Relaxed structures from a DFT study of the aqueous cleavage of the Si-O bond of Si(CH3)3-OSiH3 (a cluster model of a low-k organosilicate) by F⁻; 3 further explicit waters

They can include metastable forms and fragments. Learned potentials proposed many of the starting structures.

The reactants' complex (3 C, 1 F, 18 H, 4 O and 2 Si atoms, charge -1, singlet), relaxed in B3LYP-D4 in a continuum of water:
28
pbc="F F F"
C -0.925 0.721 -2.708
Si 0.123 0.708 -1.168
C 1.838 1.347 -1.504
C -0.687 1.623 0.233
O 0.275 -0.903 -0.667
Si 0.614 -2.334 -1.429
F -0.38 -1.131 3.542
O -1.745 -1.671 1.373
O 1.68 -0.849 1.95
O -1.181 1.278 4.027
H -0.453 0.143 -3.519
H -1.063 1.754 -3.068
H -1.922 0.291 -2.514
H 2.463 1.295 -0.598
H 2.331 0.761 -2.297
H 1.798 2.399 -1.833
H -0.078 1.56 1.149
H -0.795 2.688 -0.032
H -1.688 1.221 0.453
H -0.592 -2.83 -2.136
H 1.023 -3.309 -0.393
H 1.711 -2.145 -2.409
H -1.255 -1.487 2.219
H -1.14 -1.351 0.682
H 0.919 -0.955 2.583
H 1.257 -0.866 1.073
H -0.869 0.347 3.834
H -1.26 1.693 3.156

The products' complex (3 C, 1 F, 18 H, 4 O and 2 Si atoms, charge -1, singlet), relaxed in B3LYP-D4 in a continuum of water:
28
pbc="F F F"
C 1.472 0.118 0.96
Si 1.24 1.795 0.203
C 2.483 2.169 -1.122
C 1.089 3.146 1.464
O -1.582 -2.119 -0.192
Si -0.659 -3.163 0.614
F -0.235 1.74 -0.572
O -0.628 -0.705 -2.232
O -2.363 0.201 0.836
O -3.792 -2.905 -1.403
H 1.486 -0.667 0.187
H 2.431 0.081 1.502
H 0.665 -0.111 1.675
H 3.494 2.219 -0.684
H 2.272 3.137 -1.604
H 2.485 1.385 -1.897
H 0.878 4.116 0.985
H 0.283 2.928 2.184
H 2.033 3.241 2.026
H -1.251 -4.539 0.653
H 0.705 -3.321 0.019
H -0.441 -2.769 2.042
H -0.965 -1.256 -1.467
H -0.533 0.184 -1.854
H -1.772 0.837 0.403
H -2.067 -0.686 0.476
H -3.784 -2.443 -2.254
H -2.945 -2.612 -0.948

An intermediate (3 C, 1 F, 18 H, 4 O and 2 Si atoms, charge -1, singlet), relaxed in B3LYP-D4 in a continuum of water:
28
pbc="F F F"
C -1.616 -0.251 0.235
Si 0.172 -0.86 0.12
C 0.45 -2.619 -0.498
C 1.688 0.083 0.744
O 0.351 -0.084 -1.565
Si -0.026 -0.524 -3.08
F -0.026 -1.481 1.929
O -0.462 2.981 1.759
O 0.227 2.565 -0.976
O -0.618 0.64 3.379
H -2.204 -0.789 0.993
H -1.636 0.82 0.494
H -2.123 -0.353 -0.738
H 0.475 -3.36 0.314
H 1.401 -2.684 -1.054
H -0.351 -2.915 -1.198
H 1.386 0.995 1.283
H 2.353 0.386 -0.078
H 2.264 -0.533 1.453
H 0.97 -1.47 -3.66
H -1.359 -1.187 -3.178
H -0.059 0.681 -3.955
H -0.222 2.751 0.835
H -0.493 2.13 2.248
H 0.268 1.606 -1.235
H -0.496 2.933 -1.506
H 0.064 0.72 4.061
H -0.38 -0.181 2.873
